Relaxed structures: P21/c La2SiO5(010) on I41/amd YPO4(100)

2 cells of La2SiO5(010) on 3 of YPO4(100), with [001] along [010]; the film is strained by +4.2% and −3.5% in the plane and +0.2% along its normal. The learned potential PET-MAD placed the film on the substrate, for up to three pairs of terminations. DFT then relaxed up to 6 Å on each side of the interface, with the rest of the substrate held and the rest of the film rigid, and the same atoms of each slab alone.

The interface (40 La, 244 O, 36 P, 20 Si and 36 Y atoms), relaxed in r2SCAN+rVV10:
376
Lattice="0 6.8611 0 -18.0656 0 0 0 0 53.76" pbc="T T F"
O -12.56 0 7.375
O -6.538 0 7.375
O -0.516 0 7.375
O -13.036 3.429 7.375
O -7.014 3.429 7.375
O -0.992 3.429 7.375
P -13.568 0 8.496
P -7.546 0 8.496
P -1.524 0 8.496
O -14.574 1.186 8.486
O -8.552 1.186 8.486
O -2.53 1.186 8.486
O -17.043 2.244 8.485
O -11.021 2.244 8.485
O -4.999 2.244 8.485
P -18.049 3.431 8.496
P -12.027 3.431 8.496
P -6.005 3.431 8.496
O -17.044 4.618 8.482
O -11.023 4.618 8.482
O -5.001 4.618 8.482
O -14.573 5.674 8.483
O -8.551 5.674 8.483
O -2.529 5.674 8.483
Y -16.655 0 8.617
Y -10.634 0 8.617
Y -4.612 0 8.617
Y -14.963 3.431 8.619
Y -8.941 3.431 8.619
Y -2.919 3.431 8.619
O -12.917 3.432 9.785
O -6.895 3.432 9.785
O -0.873 3.432 9.785
O -12.677 6.86 9.784
O -6.655 6.86 9.784
O -0.633 6.86 9.784
O -15.585 3.433 10.802
O -9.563 3.433 10.802
O -3.541 3.433 10.802
O -16.032 6.859 10.802
O -10.011 6.859 10.802
O -3.989 6.859 10.802
P -15.064 0 12.003
Y -12.062 0.001 11.999
P -9.042 0 12.003
Y -6.04 0.001 11.999
P -3.02 0 12.003
Y -0.018 0.001 11.999
O -14.109 1.206 12.004
O -8.088 1.206 12.004
O -2.066 1.206 12.004
O -17.507 2.226 12.004
O -11.485 2.226 12.004
O -5.463 2.226 12.004
P -16.552 3.431 12.004
Y -13.532 3.432 11.998
P -10.53 3.431 12.004
Y -7.51 3.432 11.998
P -4.508 3.431 12.004
Y -1.488 3.432 11.998
O -17.508 4.636 12.007
O -11.486 4.636 12.007
O -5.464 4.636 12.007
O -14.108 5.656 12.006
O -8.086 5.656 12.006
O -2.064 5.656 12.006
O -16.011 0 13.213
O -9.989 0 13.213
O -3.967 0 13.213
O -15.604 3.431 13.213
O -9.582 3.431 13.213
O -3.56 3.431 13.213
O -12.593 0 14.237
O -6.571 0 14.237
O -0.549 0 14.237
O -13 3.431 14.237
O -6.978 3.431 14.237
O -0.957 3.431 14.237
Y -16.56 0 15.44
P -13.549 0 15.44
Y -10.538 0 15.44
P -7.527 0 15.44
Y -4.516 0 15.44
P -1.506 0 15.44
O -14.506 1.204 15.44
O -8.484 1.204 15.44
O -2.462 1.204 15.44
O -17.109 2.227 15.44
O -11.087 2.227 15.44
O -5.065 2.227 15.44
Y -15.055 3.431 15.44
P -12.044 3.431 15.44
Y -9.033 3.431 15.44
P -6.022 3.431 15.44
Y -3.011 3.431 15.44
P 0 3.431 15.44
O -17.109 4.634 15.44
O -11.087 4.634 15.44
O -5.065 4.634 15.44
O -14.506 5.658 15.44
O -8.484 5.658 15.44
O -2.462 5.658 15.44
O -12.593 0 16.644
O -6.571 0 16.644
O -0.549 0 16.644
O -13 3.431 16.644
O -6.978 3.431 16.644
O -0.957 3.431 16.644
O -16.011 0 17.667
O -9.989 0 17.667
O -3.967 0 17.667
O -15.604 3.431 17.667
O -9.582 3.431 17.667
O -3.56 3.431 17.667
P -15.055 0 18.871
Y -12.044 0 18.871
P -9.033 0 18.871
Y -6.022 0 18.871
P -3.011 0 18.871
Y 0 0 18.871
O -14.098 1.204 18.871
O -8.076 1.204 18.871
O -2.054 1.204 18.871
O -17.517 2.227 18.871
O -11.495 2.227 18.871
O -5.473 2.227 18.871
P -16.56 3.431 18.871
Y -13.549 3.431 18.871
P -10.538 3.431 18.871
Y -7.527 3.431 18.871
P -4.516 3.431 18.871
Y -1.506 3.431 18.871
O -17.517 4.634 18.871
O -11.495 4.634 18.871
O -5.473 4.634 18.871
O -14.098 5.658 18.871
O -8.076 5.658 18.871
O -2.054 5.658 18.871
O -16.011 0 20.074
O -9.989 0 20.074
O -3.967 0 20.074
O -15.604 3.431 20.074
O -9.582 3.431 20.074
O -3.56 3.431 20.074
O -12.593 0 21.098
O -6.571 0 21.098
O -0.549 0 21.098
O -13 3.431 21.098
O -6.978 3.431 21.098
O -0.957 3.431 21.098
P -13.567 0.005 22.284
Y -4.513 0.002 22.272
P -1.497 0.007 22.317
O -14.516 1.207 22.293
O -8.487 1.203 22.297
O -2.467 1.207 22.279
O -17.104 2.223 22.303
O -11.088 2.228 22.316
O -5.084 2.23 22.337
Y -15.072 3.427 22.311
P -12.061 3.43 22.32
Y -9.045 3.431 22.277
P -6.03 3.438 22.311
Y -3.002 3.433 22.335
P -0.019 3.417 22.325
O -17.119 4.625 22.342
O -11.097 4.637 22.313
O -5.073 4.638 22.315
O -14.507 5.656 22.32
O -8.492 5.655 22.279
O -2.457 5.658 22.307
Y -10.528 6.859 22.255
P -7.525 6.857 22.306
Y -16.585 6.86 22.357
O -12.584 0.027 23.48
O -0.547 0.024 23.527
O -13.009 3.42 23.53
O -0.982 3.379 23.52
O -7.02 3.456 23.504
O -6.586 6.84 23.519
O -3.909 0.049 24.423
O -9.613 3.47 24.531
O -9.939 6.816 24.477
O -15.937 0.058 24.614
O -15.614 3.365 24.554
O -3.61 3.483 24.583
Y -12.022 0 25.569
O -8.059 1.278 25.621
O -17.603 4.611 25.607
P -2.962 6.788 25.624
P -9.021 0.089 25.706
O -5.548 2.301 25.745
P -16.623 3.439 25.715
P -10.563 3.494 25.742
Y -7.586 3.471 25.683
O -11.524 4.684 25.706
O -1.982 5.598 25.66
Y -5.947 0.086 25.785
O -2.034 1.141 25.788
O -17.55 2.209 25.818
O -11.514 2.266 25.834
P -4.587 3.505 25.768
O -5.616 4.67 25.754
O -14.006 5.702 25.783
P -15.021 0.02 25.86
O -14.001 1.206 25.914
Y -1.551 3.347 25.886
Y -13.64 3.475 25.857
O -8.071 5.746 25.944
Y -17.988 6.814 25.934
O -3.935 6.593 26.775
O -9.992 0.208 26.883
O -9.636 3.489 26.967
O -3.71 3.546 27.014
O -15.76 3.584 26.97
O -15.938 6.815 27.055
O -6.271 0.581 27.937
O -13.024 3.584 27.969
O -1.155 3.593 28.101
O -0.505 6.387 28.093
La -2.733 5.311 28.568
La -10.96 1.96 28.663
O -3.669 0.623 29.049
La -17.145 3.647 29.128
La -8.31 6.349 29.102
Si -5.274 0.729 29.218
O -8.697 1.723 29.343
O -15.112 2.345 29.257
O -10.643 6.707 29.343
Si -13.847 3.35 29.352
O -7.798 4.116 29.519
Si -0.146 6.816 29.629
O -0.044 1.555 29.786
O -14.322 4.708 30.142
O -5.422 2.012 30.213
O -16.946 5.963 30.211
O -5.786 6.351 30.152
O -12.695 2.663 30.276
Si -8.601 2.968 30.374
La -2.5 2.011 30.478
O -1.476 6.371 30.502
O -10.172 3.346 30.624
O -3.447 4.204 30.571
La -11.802 5.283 30.662
La -15.089 0.617 30.822
La -5.894 4.175 30.999
O -12.981 0.189 31.295
O -7.918 6.083 31.629
O -16.656 2.696 31.725
O -7.824 2.677 31.749
La -5.981 0.804 32.382
O -3.368 0.903 32.414
La -11.668 1.915 32.415
O -1.241 3.164 32.382
La -2.571 5.462 32.442
O -10.417 6.572 32.525
La -14.839 4.184 32.628
O -12.537 4.229 32.687
Si -17.781 2.878 32.88
Si -8.854 6.327 32.918
O -14.144 2.037 32.955
O -5.075 5.503 32.962
O -5.723 3.026 33.234
O -15.024 6.527 33.228
O -8.17 0.68 33.776
O -17.203 4.11 33.776
O -17.914 1.692 34.039
O -8.881 5.123 34.039
Si -14.201 0.864 34.072
Si -5.168 4.295 34.072
La -2.337 1.719 34.429
O -10.487 2.878 34.443
La -11.37 5.15 34.429
O -1.454 6.308 34.443
O -12.632 0.63 34.481
O -3.6 4.061 34.481
La -8.001 2.934 34.621
La -17.034 6.365 34.621
O -15.161 1.13 35.33
O -6.128 4.56 35.33
O -6.13 1.135 35.409
O -15.163 4.566 35.409
La -17.033 2.936 36.114
La -8 6.367 36.114
O -3.6 0.627 36.253
La -11.373 1.72 36.307
O -1.452 2.877 36.293
O -12.633 4.058 36.253
La -2.34 5.151 36.307
O -10.485 6.307 36.293
Si -5.167 0.867 36.663
O -8.88 1.69 36.696
Si -14.2 4.298 36.663
O -17.913 5.121 36.696
O -17.21 0.682 36.956
O -8.177 4.113 36.956
O -14.829 3.066 37.538
O -5.796 6.497 37.538
O -5.09 2.058 37.802
Si -8.809 2.884 37.832
O -14.123 5.488 37.802
Si -17.842 6.315 37.832
O -12.519 0.873 38.197
La -2.6 2.03 38.186
O -10.379 3.124 38.236
O -3.486 4.304 38.197
La -11.633 5.46 38.186
O -1.346 6.554 38.236
La -15.01 0.815 38.38
La -5.977 4.246 38.38
O -7.853 2.621 39.093
O -16.886 6.051 39.093
O -16.886 2.617 39.157
O -7.853 6.048 39.157
La -5.973 0.815 39.871
La -15.006 4.245 39.871
O -1.344 3.129 40.017
O -10.377 6.559 40.017
O -3.485 0.874 40.056
La -11.635 2.029 40.066
O -12.518 4.305 40.056
La -2.602 5.459 40.066
Si -17.841 2.884 40.419
Si -8.808 6.314 40.419
O -14.129 2.056 40.451
O -5.096 5.487 40.451
O -5.794 3.063 40.715
O -14.826 6.493 40.715
O -8.11 0.669 41.3
O -17.142 4.099 41.3
Si -14.197 0.859 41.575
O -17.95 1.72 41.56
Si -5.164 4.289 41.575
O -8.917 5.151 41.56
O -12.651 0.599 42.02
La -2.403 1.708 42.021
O -10.543 2.897 41.976
O -3.618 4.03 42.02
La -11.435 5.139 42.021
O -1.511 6.327 41.976
La -8.098 2.98 42.12
La -17.131 6.411 42.12
O -15.219 1.167 42.766
O -6.186 4.597 42.766
O -6.224 1.581 43.535
O -15.257 5.012 43.535
La -17.098 3.04 43.617
La -8.065 6.471 43.617
O -3.717 0.541 43.873
O -1.528 2.818 43.923
O -12.75 3.972 43.873
O -10.56 6.248 43.923
La -11.442 1.767 44.001
La -2.409 5.197 44.001
O -17.367 0.783 44.276
O -9.002 1.75 44.283
O -8.334 4.214 44.276
O -18.035 5.18 44.283
Si -5.24 0.731 44.531
Si -14.273 4.162 44.531
O -15.046 2.804 44.945
O -6.013 6.234 44.945
La -14.927 0.38 45.227
La -5.894 3.81 45.227
Si -8.883 3.05 45.317
Si -17.916 6.48 45.317
O -12.604 0.605 45.579
O -3.571 4.036 45.579
O -10.424 3.337 45.727
O -1.391 6.768 45.727
O -4.895 1.64 45.837
La -2.614 1.976 45.79
O -13.928 5.07 45.837
La -11.647 5.406 45.79
O -7.737 2.969 46.414
O -16.77 6.4 46.414

The strained slab of P21/c La2SiO5(010) alone (40 La, 100 O and 20 Si atoms), relaxed in r2SCAN+rVV10:
160
Lattice="0 6.8611 0 -18.0656 0 0 0 0 32" pbc="T T F"
O -6.245 0.787 6.825
O -15.278 4.217 6.824
O -9.089 2.096 7.416
O -0.057 5.526 7.416
O -3.557 0.391 7.509
La -11.358 1.763 7.468
O -12.59 3.821 7.509
La -2.325 5.193 7.468
O -1.357 3.124 7.698
O -10.389 6.555 7.698
Si -5.099 0.69 7.921
Si -14.132 4.12 7.921
La -17.112 3.361 8.015
La -8.079 6.791 8.014
O -16.991 0.925 8.293
O -7.958 4.355 8.293
Si -8.74 3.002 8.726
Si -17.773 6.433 8.726
O -4.98 1.986 8.964
O -14.683 2.954 8.96
O -14.013 5.417 8.963
O -5.651 6.384 8.96
O -12.459 0.906 9.311
La -2.548 1.974 9.252
O -3.426 4.337 9.311
La -11.58 5.404 9.252
O -10.253 3.207 9.394
O -1.22 6.637 9.395
La -14.958 0.699 9.63
La -5.926 4.13 9.63
O -7.758 2.153 9.724
O -16.791 5.584 9.724
O -16.834 2.572 10.46
O -7.801 6.003 10.46
La -5.89 0.752 11.12
La -14.922 4.183 11.12
La -11.587 2.024 11.222
O -1.331 3.152 11.218
La -2.554 5.455 11.222
O -10.363 6.582 11.218
O -3.433 0.839 11.279
O -12.466 4.27 11.278
O -14.094 2.013 11.675
Si -17.848 2.876 11.664
O -5.061 5.443 11.675
Si -8.815 6.307 11.664
O -5.876 3.067 11.94
O -14.909 6.498 11.94
O -8.173 0.666 12.527
O -17.206 4.097 12.527
Si -14.203 0.851 12.823
O -17.916 1.678 12.79
Si -5.17 4.281 12.823
O -8.884 5.109 12.79
O -12.635 0.616 13.231
La -2.34 1.705 13.18
O -10.489 2.864 13.194
O -3.602 4.047 13.231
La -11.373 5.136 13.18
O -1.456 6.295 13.194
La -8.004 2.921 13.371
La -17.036 6.351 13.371
O -15.163 1.116 14.08
O -6.131 4.546 14.08
O -6.133 1.122 14.16
O -15.165 4.552 14.16
La -17.036 2.922 14.864
La -8.003 6.353 14.864
O -3.602 0.613 15.004
O -1.454 2.863 15.044
O -12.635 4.044 15.004
O -10.487 6.293 15.044
La -11.375 1.706 15.058
La -2.342 5.137 15.058
Si -5.169 0.853 15.414
O -8.882 1.676 15.447
Si -14.202 4.284 15.414
O -17.915 5.107 15.447
O -17.212 0.669 15.707
O -8.18 4.099 15.707
O -14.831 3.053 16.289
O -5.798 6.483 16.289
O -5.093 2.044 16.553
Si -8.812 2.87 16.583
O -14.126 5.474 16.553
Si -17.845 6.301 16.583
O -12.521 0.859 16.948
La -2.602 2.016 16.937
O -3.488 4.29 16.948
La -11.635 5.446 16.937
O -10.381 3.11 16.986
O -1.348 6.541 16.986
La -15.012 0.801 17.13
La -5.979 4.232 17.13
O -7.855 2.607 17.844
O -16.888 6.037 17.844
O -16.889 2.603 17.908
O -7.856 6.034 17.908
La -5.975 0.801 18.622
La -15.008 4.232 18.622
O -3.487 0.861 18.806
La -11.637 2.015 18.817
O -1.347 3.115 18.767
O -12.52 4.291 18.806
La -2.604 5.446 18.817
O -10.38 6.545 18.767
O -14.132 2.042 19.202
Si -17.843 2.87 19.17
O -5.099 5.473 19.202
Si -8.81 6.3 19.17
O -5.796 3.049 19.466
O -14.829 6.479 19.466
O -8.112 0.655 20.051
O -17.145 4.085 20.051
Si -14.2 0.845 20.326
O -17.952 1.706 20.311
Si -5.167 4.275 20.326
O -8.919 5.137 20.311
O -10.546 2.883 20.727
O -1.513 6.314 20.727
O -12.653 0.585 20.77
La -2.405 1.694 20.772
O -3.62 4.016 20.77
La -11.438 5.125 20.772
La -8.101 2.966 20.871
La -17.133 6.397 20.871
O -15.221 1.153 21.517
O -6.188 4.583 21.517
O -6.226 1.567 22.286
O -15.259 4.998 22.286
La -17.1 3.026 22.368
La -8.067 6.457 22.368
O -3.719 0.527 22.624
O -12.752 3.958 22.624
O -1.53 2.804 22.674
O -10.563 6.234 22.674
La -11.445 1.753 22.752
La -2.412 5.183 22.752
O -17.369 0.769 23.027
O -9.005 1.736 23.034
O -8.336 4.2 23.027
O -18.037 5.166 23.034
Si -5.242 0.718 23.281
Si -14.275 4.148 23.281
O -15.049 2.79 23.696
O -6.016 6.22 23.696
La -14.93 0.366 23.978
La -5.897 3.796 23.978
Si -8.886 3.036 24.068
Si -17.918 6.466 24.068
O -12.606 0.591 24.329
O -3.573 4.022 24.329
La -2.616 1.962 24.541
O -10.426 3.323 24.478
La -11.649 5.393 24.541
O -1.393 6.754 24.478
O -4.898 1.626 24.587
O -13.931 5.056 24.587
O -7.74 2.955 25.165
O -16.773 6.386 25.165
